Relaxed structures from a DFT study of interstitial H near the interface of Si3N4 on Si(001)

They can include metastable forms and reference structures, such as a clean host or a free molecule. Learned potentials proposed many of the starting structures, and made any amorphous part.

A periodic cell (H19N72Si163, charge -1), relaxed in r2SCAN:
254
Lattice="11.5491 0 0 0 11.5491 0 0.5542 0.4135 28.1478" pbc="T T T"
H 7.166 2.566 0.005
N 6.833 3.534 0.028
N 11.282 4.974 0.039
Si 6.57 8.961 0.039
N 6.578 10.651 0.115
N 4.19 0.257 0.548
H 1.133 2.038 0.518
N 4.082 4.102 0.539
H 0.208 5.737 0.511
Si 9.763 0.451 0.774
Si 9.865 4.535 0.976
Si 9.724 8.448 0.959
Si 2.557 0.087 1.175
Si 5.657 3.863 1.25
Si 2.454 4.084 1.296
Si 2.862 7.912 1.411
Si 5.67 11.456 1.397
Si 5.245 7.892 1.585
Si 9.944 2.37 2.229
Si 9.79 6.39 2.374
Si 9.659 10.212 2.463
Si 5.991 1.963 2.586
Si 2.257 2.089 2.554
Si 5.926 5.875 2.563
Si 2.257 5.994 2.631
Si 2.209 9.824 2.626
Si 5.758 9.745 2.944
Si 8.032 2.193 3.741
Si 0.223 2.221 3.759
Si 7.917 6.112 3.808
Si 0.184 6.154 3.768
Si 0.117 9.956 3.779
Si 4.094 2.021 3.997
Si 7.865 9.903 3.962
Si 4.091 5.948 4.056
Si 3.894 9.839 4.256
Si 7.945 4.123 5.128
Si 0.194 4.165 5.113
Si 0.183 0.307 5.186
Si 7.912 0.32 5.244
Si 0.173 8.019 5.185
Si 4.065 3.993 5.311
Si 7.886 7.954 5.271
Si 4.026 7.849 5.435
Si 4.016 0.24 5.49
Si 9.845 4.115 6.528
Si 9.833 0.248 6.61
Si 2.076 4.087 6.567
Si 6.036 4.08 6.575
Si 2.041 7.918 6.645
Si 9.828 7.94 6.595
Si 2.025 0.261 6.691
Si 6.023 0.261 6.691
Si 5.997 7.939 6.677
Si 9.829 2.21 7.933
Si 9.827 6.005 7.949
Si 2.051 2.208 7.992
Si 6.001 2.206 8.002
Si 2.069 5.984 7.967
Si 5.987 5.985 7.973
Si 2.079 9.835 7.997
Si 9.822 9.846 7.981
Si 6.004 9.851 8.02
Si 4.021 2.198 9.302
Si 7.93 2.2 9.337
Si 4.023 5.999 9.294
Si 7.903 5.993 9.327
Si 11.727 5.977 9.347
Si 4.034 9.825 9.323
Si 11.703 2.198 9.362
Si 7.909 9.814 9.378
Si 11.732 9.801 9.375
Si 4.027 0.231 10.609
Si 7.911 0.244 10.638
Si 11.728 0.225 10.647
Si 4.01 4.11 10.688
Si 7.896 4.112 10.732
Si 4.026 7.886 10.706
Si 7.883 7.867 10.748
Si 11.729 4.104 10.754
Si 11.738 7.859 10.756
Si 5.958 0.259 11.937
Si 2.117 0.239 11.972
Si 9.816 11.711 11.991
Si 2.124 4.11 12.106
Si 5.924 4.115 12.051
Si 9.811 4.104 12.105
Si 9.807 7.814 12.115
Si 2.13 7.86 12.129
Si 5.927 7.859 12.107
Si 9.817 2.092 13.284
Si 5.888 2.157 13.325
Si 2.083 9.882 13.336
Si 5.983 9.898 13.282
Si 2.155 2.132 13.365
Si 9.805 9.784 13.362
Si 5.888 5.938 13.566
Si 9.811 5.946 13.603
Si 2.151 5.956 13.61
Si 7.859 2.037 14.535
Si 11.737 2.038 14.604
Si 4.054 10.034 14.579
Si 7.869 9.751 14.679
Si 11.716 9.79 14.718
Si 4.032 2.208 14.802
Si 7.817 5.858 14.925
Si 11.77 5.936 14.993
Si 4.035 5.937 15.123
Si 7.856 11.728 15.922
Si 4.128 8.227 15.976
Si 11.646 11.732 16.024
Si 4.018 0.287 16.13
Si 7.871 3.753 16.083
Si 11.722 3.8 16.105
Si 7.774 7.876 16.148
Si 11.846 7.985 16.245
Si 4.002 3.809 16.585
H 9.615 9.789 17.133
Si 9.686 0.677 17.291
Si 9.799 3.154 17.283
Si 9.745 8.3 17.304
Si 2.365 8.669 17.397
Si 6.035 11.699 17.385
Si 1.996 11.779 17.402
Si 5.911 8.528 17.472
Si 6.179 3.215 17.647
Si 1.811 3.299 17.731
N 6.08 10.132 18.182
N 2.113 10.234 18.254
N 6.292 1.545 18.447
N 1.629 1.63 18.478
N 2.776 7.416 18.542
N 5.656 7.368 18.74
H 6.399 6.681 18.833
N 9.806 3.988 18.871
N 1.34 4.511 18.934
H 11.59 7.164 18.888
H 6.809 10.098 18.906
N 6.656 4.322 18.951
N 4.025 5.076 19.424
Si 4.183 6.81 19.409
N 11.131 9.867 19.433
Si 9.926 11.133 19.405
Si 1.359 7.311 19.534
Si 9.823 8.689 19.61
Si 8.23 4.045 19.678
Si 11.334 4.231 19.755
Si 1.244 10.125 19.787
Si 0.783 1.349 20.047
N 8.749 10.05 20.12
N 10.67 0.844 20.232
Si 6.426 1.663 20.211
Si 5.372 4.278 20.192
Si 2.477 4.868 20.258
H 10.05 1.622 20.431
N 1.638 8.709 20.546
N 7.835 2.591 20.61
N 0.501 2.906 20.645
N 5.11 2.677 20.688
N 1.747 6.306 20.806
H 4.029 10.236 20.832
N 1.592 11.512 20.788
N 9.293 7.725 20.967
H 6.113 8.625 21.024
N 8.394 5.018 21.092
N 4.16 7.137 21.18
N 10.955 5.05 21.257
N 5.997 0.527 21.483
Si 2.583 7.691 21.525
H 6.516 5.762 21.622
Si 8.342 9.17 21.59
N 5.778 5.072 21.671
Si 9.599 6.12 21.679
N 6.617 9.182 21.713
N 3.092 4.336 21.796
N 3.999 10.353 21.847
Si 11.257 3.473 22.043
Si 8.308 3.555 22.001
Si 4.889 1.76 22.142
Si 4.278 5.665 22.227
Si 2.66 11.423 22.204
N 3.177 1.526 22.341
Si 5.704 10.537 22.275
N 9.796 2.75 22.376
H 11.614 8.738 22.528
H 10.953 11.522 22.715
Si 2.506 3.062 22.821
N 11.312 7.922 23.048
N 2.417 7.988 23.116
N 0.828 3.03 23.199
N 8.942 9.478 23.22
N 9.288 6.379 23.405
N 8.004 3.771 23.71
N 2.071 10.729 23.731
N 10.849 11.445 23.726
N 8.229 0.913 23.831
N 5.458 2.005 23.788
Si 9.816 8.036 23.824
Si 9.128 2.382 23.909
N 4.208 5.885 23.927
Si 1.104 7.351 23.94
N 6.055 10.792 23.984
N 1.346 5.721 24.139
Si 9.203 11.03 24.147
N 3.103 3.468 24.346
H 4.437 7.865 24.286
Si 2.665 9.176 24.296
Si 6.598 0.856 24.421
Si 8.4 5.292 24.482
H 0.638 5.229 24.71
N 4.306 8.796 24.676
Si 0.752 11.432 24.664
Si 12.01 2.716 24.836
Si 2.811 5.117 24.779
N 7.043 6.261 24.873
Si 5.496 5.586 25.015
N 10.296 2.489 25.079
Si 4.483 2.757 25.053
N 1.327 1.354 25.302
N 1.407 8.378 25.318
Si 5.564 9.739 25.278
N 10.085 8.349 25.543
N 5.271 4.081 25.8
N 8.806 10.801 25.828
N 12.016 4.044 25.921
N 9.138 4.872 26.005
N 11.858 10.66 26.087
N 6.599 0.992 26.164
Si 10.373 3.733 26.245
Si 11.657 8.978 26.242
N 3.92 1.653 26.252
N 6.982 8.815 26.271
Si 8.817 9.191 26.342
Si 6.753 7.049 26.424
N 2.841 5.148 26.516
N 5.176 6.492 26.529
N 4.786 10.547 26.53
Si 2.263 1.461 26.732
Si 5.064 0.614 26.98
H 4.024 10.047 26.968
Si 8.032 11.926 27.01
Si 4.464 5.024 27.083
Si 1.51 4.403 27.39
H 10.245 3.289 27.634
N 1.586 2.69 27.691
Si 8.571 5.064 27.664
N 7.766 6.563 27.678
Si 12.026 10.999 27.781
N 9.088 1.299 27.867
N 2.125 11.672 27.89
N 11.601 9.207 28.003
H 8.362 7.292 28.061
H 2.988 8.355 28.132
N 8.845 8.988 28.055

A periodic cell (H19N72Si163, net moment 1 μB), relaxed in r2SCAN:
254
Lattice="11.5491 0 0 0 11.5491 0 0.5542 0.4135 28.1478" pbc="T T T"
H 7.199 2.568 0.018
Si 6.571 8.966 0.036
N 6.871 3.539 0.053
N 11.42 4.877 0.13
N 6.57 10.656 0.108
H 0.669 2.119 0.333
N 4.183 0.262 0.542
N 4.088 4.073 0.548
H 0.323 5.7 0.509
Si 9.741 0.436 0.78
Si 9.911 4.519 0.993
Si 9.727 8.454 0.958
Si 2.554 0.092 1.178
Si 5.688 3.858 1.265
Si 2.876 7.92 1.389
Si 5.664 11.455 1.395
Si 2.613 4.02 1.51
Si 5.254 7.892 1.582
Si 9.938 2.359 2.241
Si 9.807 6.39 2.365
Si 9.66 10.205 2.471
Si 2.25 2.011 2.6
Si 5.988 1.954 2.596
Si 5.935 5.876 2.561
Si 2.256 6.023 2.631
Si 2.209 9.819 2.621
Si 5.758 9.745 2.943
Si 0.211 2.214 3.781
Si 8.026 2.186 3.752
Si 0.183 6.147 3.776
Si 7.928 6.103 3.802
Si 0.122 9.952 3.781
Si 4.104 2.005 4.028
Si 7.863 9.901 3.965
Si 4.102 5.939 4.056
Si 3.894 9.834 4.255
Si 7.95 4.12 5.132
Si 0.199 4.162 5.126
Si 0.186 0.295 5.201
Si 0.181 8.017 5.19
Si 7.917 0.312 5.254
Si 4.068 3.988 5.321
Si 7.894 7.947 5.267
Si 4.03 7.846 5.434
Si 4.025 0.221 5.509
Si 9.846 4.111 6.535
Si 9.836 0.24 6.62
Si 2.081 4.083 6.578
Si 6.041 4.077 6.581
Si 2.048 7.914 6.649
Si 9.832 7.933 6.597
Si 2.03 0.255 6.702
Si 6.033 0.252 6.704
Si 6.004 7.931 6.674
Si 9.833 2.205 7.939
Si 2.055 2.203 8
Si 6.005 2.202 8.007
Si 2.072 5.982 7.974
Si 5.992 5.982 7.977
Si 9.831 6.002 7.954
Si 2.083 9.829 8.004
Si 6.011 9.84 8.025
Si 9.826 9.837 7.987
Si 4.026 2.195 9.307
Si 7.933 2.197 9.342
Si 4.027 5.997 9.297
Si 7.907 5.99 9.332
Si 4.039 9.819 9.327
Si 11.707 2.194 9.368
Si 11.729 5.974 9.352
Si 0.187 9.795 9.381
Si 7.914 9.806 9.383
Si 4.032 0.227 10.611
Si 7.914 0.239 10.64
Si 11.731 0.221 10.65
Si 4.013 4.108 10.691
Si 7.899 4.109 10.736
Si 4.029 7.883 10.71
Si 11.732 4.102 10.758
Si 7.887 7.862 10.755
Si 11.741 7.855 10.761
Si 5.961 0.256 11.939
Si 2.12 0.235 11.973
Si 9.818 11.707 11.993
Si 2.127 4.108 12.108
Si 5.927 4.114 12.054
Si 9.814 4.102 12.108
Si 9.81 7.811 12.12
Si 2.133 7.857 12.132
Si 5.93 7.856 12.111
Si 9.82 2.09 13.285
Si 5.89 2.154 13.325
Si 2.085 9.879 13.338
Si 5.986 9.895 13.285
Si 2.157 2.13 13.365
Si 9.807 9.781 13.365
Si 5.891 5.936 13.568
Si 9.814 5.944 13.606
Si 2.153 5.954 13.612
Si 7.862 2.035 14.535
Si 11.74 2.037 14.605
Si 4.056 10.032 14.579
Si 7.871 9.749 14.681
Si 11.719 9.789 14.72
Si 4.034 2.207 14.801
Si 7.819 5.858 14.926
Si 11.773 5.937 14.995
Si 4.036 5.938 15.124
Si 7.856 11.727 15.922
Si 4.13 8.228 15.979
Si 11.649 11.732 16.026
Si 4.018 0.286 16.129
Si 7.872 3.753 16.081
Si 11.724 3.801 16.103
Si 7.774 7.875 16.15
Si 11.848 7.985 16.249
Si 4.002 3.812 16.58
H 9.616 9.789 17.139
Si 9.687 0.678 17.288
Si 9.8 3.154 17.279
Si 9.746 8.299 17.304
Si 2.366 8.673 17.4
Si 6.034 11.699 17.382
Si 1.998 11.781 17.402
Si 5.912 8.531 17.474
Si 6.176 3.219 17.64
Si 1.814 3.303 17.73
N 6.08 10.135 18.184
N 2.115 10.238 18.259
N 6.288 1.548 18.443
N 1.632 1.634 18.48
N 2.777 7.423 18.55
N 5.66 7.374 18.749
H 6.396 6.677 18.827
N 9.807 3.993 18.868
N 6.653 4.329 18.945
N 1.342 4.518 18.935
H 11.588 7.167 18.896
H 6.816 10.101 18.902
N 4.024 5.084 19.432
Si 4.185 6.817 19.411
N 11.132 9.871 19.437
Si 9.926 11.136 19.401
Si 1.358 7.317 19.538
Si 9.825 8.692 19.609
Si 8.229 4.052 19.666
Si 11.335 4.239 19.748
Si 1.244 10.13 19.788
Si 0.782 1.352 20.042
N 8.749 10.053 20.119
N 10.669 0.849 20.23
Si 6.421 1.668 20.202
Si 5.374 4.284 20.188
Si 2.476 4.876 20.259
H 10.048 1.632 20.404
N 7.828 2.599 20.603
N 0.5 2.911 20.64
N 1.634 8.716 20.554
N 5.106 2.683 20.684
N 1.748 6.313 20.813
H 4.015 10.227 20.838
N 1.589 11.518 20.794
N 9.297 7.731 20.973
H 6.121 8.637 21.013
N 8.39 5.027 21.083
N 4.162 7.143 21.189
N 10.953 5.053 21.258
N 5.991 0.532 21.48
Si 2.585 7.699 21.526
H 6.512 5.77 21.616
Si 8.342 9.176 21.586
N 5.78 5.073 21.674
Si 9.595 6.124 21.674
N 6.617 9.186 21.714
N 3.089 4.344 21.805
N 3.992 10.356 21.852
Si 11.247 3.473 22.028
Si 8.296 3.566 21.987
Si 4.886 1.766 22.133
Si 4.28 5.67 22.222
Si 2.657 11.431 22.204
N 3.175 1.534 22.349
Si 5.7 10.541 22.267
N 9.785 2.76 22.369
H 11.602 8.71 22.486
H 10.971 11.511 22.722
Si 2.502 3.067 22.819
N 11.308 7.92 23.051
N 2.419 8.007 23.118
N 0.818 3.023 23.193
N 8.944 9.481 23.222
N 9.279 6.378 23.408
N 7.987 3.77 23.701
N 10.858 11.451 23.734
N 8.218 0.901 23.813
N 5.459 2.015 23.782
Si 9.811 8.037 23.822
N 2.081 10.753 23.752
Si 9.101 2.372 23.882
N 4.212 5.891 23.932
Si 1.106 7.369 23.934
N 6.044 10.793 23.982
N 1.36 5.734 24.121
Si 9.205 11.029 24.142
H 4.44 7.876 24.266
Si 2.668 9.189 24.302
Si 6.591 0.853 24.411
N 3.09 3.473 24.356
Si 8.383 5.29 24.472
H 0.607 5.225 24.588
N 4.304 8.79 24.689
Si 0.757 11.441 24.68
Si 11.969 2.689 24.806
Si 2.822 5.129 24.762
N 7.035 6.262 24.888
Si 4.483 2.758 25.041
Si 5.491 5.59 25.029
N 10.263 2.45 25.063
N 1.408 8.381 25.323
Si 5.563 9.74 25.275
N 1.295 1.375 25.366
N 10.087 8.347 25.546
N 5.248 4.085 25.813
N 8.807 10.803 25.827
N 11.935 4.041 25.867
N 9.11 4.85 26.003
N 11.86 10.663 26.095
N 6.6 0.995 26.156
N 3.933 1.648 26.235
Si 10.301 3.681 26.227
Si 11.656 8.982 26.243
N 6.982 8.813 26.276
Si 8.818 9.193 26.34
Si 6.751 7.049 26.44
N 2.818 5.167 26.522
N 4.786 10.546 26.531
N 5.173 6.484 26.556
Si 2.301 1.505 26.752
Si 5.072 0.61 26.976
H 4.04 10.033 26.982
Si 8.027 11.927 27.003
Si 4.452 5.018 27.098
Si 1.42 4.417 27.184
H 10.261 3.248 27.623
N 1.846 2.845 27.742
Si 8.595 5.076 27.671
N 7.784 6.568 27.683
Si 12.015 11.01 27.782
N 9.076 1.305 27.868
N 2.09 11.74 27.908
N 11.607 9.212 28.006
H 8.363 7.307 28.073
H 2.993 8.354 28.112
N 8.848 8.996 28.056

A periodic cell (H19N72Si163, charge +1), relaxed in r2SCAN:
254
Lattice="11.5491 0 0 0 11.5491 0 0.5542 0.4135 28.1478" pbc="T T T"
N 6.872 3.542 0.039
Si 6.564 8.948 0.028
N 11.408 5.059 0.074
N 6.556 10.637 0.116
H 0.19 5.987 0.312
N 4.038 3.939 0.462
N 4.153 0.224 0.57
Si 9.686 0.206 0.696
Si 9.922 4.653 0.949
Si 9.73 8.468 0.955
Si 2.481 3.466 1.139
Si 5.638 3.813 1.213
Si 2.549 11.518 1.24
H 10.434 1.533 1.308
Si 2.82 7.728 1.321
Si 5.641 11.41 1.406
Si 5.215 7.838 1.538
Si 2.134 5.672 2.347
Si 9.964 2.632 2.414
Si 9.776 6.431 2.402
Si 5.885 5.817 2.509
Si 9.637 10.182 2.519
Si 5.973 1.922 2.564
Si 2.176 9.639 2.577
Si 2.271 1.816 2.701
Si 5.71 9.679 2.925
Si 0.201 6.082 3.712
Si 7.985 2.16 3.76
Si 7.868 6.063 3.776
Si 0.125 9.906 3.78
Si 0.25 2.192 3.861
Si 3.97 5.78 3.894
Si 7.807 9.853 3.964
Si 4.143 1.937 4.065
Si 3.843 9.739 4.228
Si 7.935 4.102 5.135
Si 0.166 0.237 5.221
Si 0.2 4.16 5.157
Si 0.171 7.947 5.157
Si 7.896 0.263 5.252
Si 4.051 3.937 5.308
Si 3.951 7.706 5.326
Si 7.854 7.893 5.255
Si 4.005 0.127 5.5
Si 9.832 4.073 6.538
Si 9.811 0.188 6.623
Si 6.019 4.039 6.574
Si 2.084 4.052 6.594
Si 5.929 7.846 6.609
Si 2.027 7.861 6.626
Si 9.811 7.871 6.565
Si 2.02 0.213 6.706
Si 6.007 0.192 6.7
Si 9.813 2.162 7.933
Si 2.042 2.165 8.002
Si 5.98 2.154 7.992
Si 5.971 5.941 7.97
Si 2.06 5.952 7.981
Si 9.812 5.963 7.953
Si 2.069 9.777 7.989
Si 5.972 9.76 7.987
Si 9.807 9.774 7.968
Si 4.011 2.163 9.307
Si 7.91 2.158 9.329
Si 4.014 5.968 9.301
Si 7.887 5.957 9.325
Si 4.021 9.781 9.318
Si 11.689 2.159 9.363
Si 11.713 5.94 9.351
Si 7.883 9.745 9.352
Si 11.718 9.751 9.365
Si 4.019 0.192 10.605
Si 7.892 0.189 10.612
Si 11.716 0.182 10.636
Si 4 4.078 10.691
Si 7.881 4.074 10.726
Si 4.018 7.855 10.712
Si 11.716 4.069 10.754
Si 7.871 7.826 10.752
Si 11.727 7.824 10.759
Si 5.951 0.228 11.93
Si 2.104 0.209 11.964
Si 9.799 11.675 11.974
Si 2.112 4.085 12.106
Si 5.915 4.091 12.052
Si 9.797 4.076 12.1
Si 2.12 7.835 12.131
Si 5.919 7.835 12.112
Si 9.796 7.787 12.117
Si 5.883 2.131 13.319
Si 9.806 2.062 13.272
Si 2.074 9.86 13.336
Si 5.977 9.876 13.285
Si 2.147 2.106 13.358
Si 9.796 9.762 13.361
Si 2.142 5.935 13.609
Si 5.881 5.916 13.568
Si 9.803 5.921 13.601
Si 7.854 2.021 14.532
Si 11.728 2.024 14.597
Si 4.046 10.025 14.577
Si 7.863 9.741 14.682
Si 11.708 9.78 14.719
Si 4.026 2.195 14.794
Si 7.811 5.847 14.925
Si 11.763 5.927 14.992
Si 4.027 5.928 15.122
Si 7.851 11.721 15.926
Si 4.123 8.223 15.976
Si 11.643 11.726 16.024
Si 4.015 0.282 16.13
Si 7.872 3.743 16.078
Si 11.722 3.792 16.098
Si 7.771 7.868 16.149
Si 11.841 7.979 16.249
Si 3.999 3.806 16.575
H 9.611 9.79 17.135
Si 9.684 0.68 17.287
Si 9.802 3.153 17.281
Si 9.741 8.301 17.307
Si 2.361 8.679 17.397
Si 6.03 11.699 17.389
Si 1.993 11.787 17.401
Si 5.91 8.531 17.468
Si 6.177 3.217 17.64
Si 1.813 3.307 17.73
N 6.076 10.133 18.185
N 2.112 10.246 18.26
N 6.286 1.55 18.453
N 1.63 1.64 18.482
N 2.775 7.431 18.548
N 5.662 7.373 18.739
H 6.389 6.664 18.8
N 9.815 3.996 18.872
N 6.659 4.334 18.942
N 1.345 4.524 18.938
H 11.585 7.174 18.902
H 6.813 10.097 18.901
N 4.027 5.095 19.436
Si 4.186 6.829 19.402
N 11.132 9.889 19.443
Si 9.929 11.155 19.403
Si 1.357 7.326 19.538
Si 9.824 8.711 19.611
Si 8.235 4.065 19.665
Si 11.341 4.247 19.756
Si 1.245 10.145 19.789
Si 0.786 1.365 20.048
N 8.748 10.075 20.121
N 10.672 0.868 20.232
Si 6.426 1.683 20.21
Si 5.381 4.299 20.184
Si 2.479 4.888 20.261
H 10.051 1.654 20.394
N 1.634 8.728 20.549
N 7.834 2.616 20.61
N 5.113 2.702 20.695
N 0.514 2.924 20.658
N 1.754 6.328 20.817
N 1.594 11.531 20.806
H 4.01 10.239 20.864
N 9.302 7.757 20.985
H 6.129 8.651 21.045
N 8.399 5.045 21.081
N 4.169 7.168 21.18
N 10.96 5.065 21.268
N 6.001 0.559 21.502
Si 2.591 7.721 21.519
H 6.522 5.793 21.599
Si 8.352 9.211 21.592
N 5.792 5.095 21.667
Si 9.603 6.145 21.673
N 6.627 9.211 21.737
N 3.097 4.368 21.813
N 3.996 10.388 21.875
Si 11.255 3.484 22.041
Si 8.303 3.586 21.987
Si 4.89 1.792 22.146
Si 4.293 5.698 22.206
Si 2.661 11.466 22.217
Si 5.707 10.568 22.28
N 3.177 1.568 22.361
N 9.789 2.777 22.381
H 11.602 8.742 22.455
Si 2.508 3.099 22.83
H 11.03 11.573 22.792
N 11.315 7.966 23.042
N 2.423 8.064 23.108
N 0.822 3.031 23.219
N 8.969 9.534 23.228
N 9.294 6.41 23.412
N 7.993 3.803 23.705
N 5.445 2.032 23.81
Si 9.823 8.076 23.814
N 2.108 10.826 23.797
N 10.898 11.521 23.802
N 8.226 0.938 23.85
Si 9.107 2.41 23.896
N 4.222 5.938 23.913
Si 1.113 7.411 23.913
N 6.055 10.821 23.996
N 1.359 5.769 24.079
H 4.448 7.915 24.237
Si 9.234 11.075 24.162
Si 2.676 9.232 24.306
Si 6.591 0.88 24.429
N 3.081 3.518 24.375
H 0.591 5.257 24.498
Si 8.393 5.323 24.466
Si 2.828 5.193 24.735
N 4.309 8.814 24.692
Si 11.98 2.73 24.838
Si 0.81 11.525 24.754
N 7.046 6.297 24.883
Si 5.498 5.632 25.011
N 10.271 2.497 25.078
Si 4.47 2.792 25.061
N 1.42 8.398 25.317
Si 5.559 9.77 25.275
N 1.287 1.469 25.536
N 10.101 8.381 25.546
N 5.244 4.132 25.791
N 8.82 10.834 25.848
N 11.939 4.069 25.91
N 9.113 4.881 26.008
N 11.915 10.672 26.119
N 6.582 1.01 26.182
Si 10.299 3.713 26.247
Si 11.672 8.994 26.235
N 3.925 1.728 26.312
N 6.992 8.839 26.28
Si 8.828 9.219 26.34
Si 6.767 7.076 26.433
N 2.815 5.33 26.48
N 4.759 10.575 26.521
N 5.195 6.516 26.566
Si 2.305 1.714 26.931
Si 5.038 0.632 26.993
H 4.047 10.03 26.989
Si 7.996 11.925 27.012
Si 1.418 4.574 27.15
Si 4.443 5.061 27.062
H 10.23 3.262 27.64
Si 8.579 5.095 27.663
N 7.789 6.592 27.686
Si 12.056 11.002 27.782
N 9.055 1.287 27.906
N 2.051 3.178 27.94
H 2.989 8.328 28.039
N 11.629 9.21 28.014
N 2.034 11.878 27.997
H 7.741 2.985 28.115
H 8.385 7.318 28.07
N 8.857 9.012 28.058
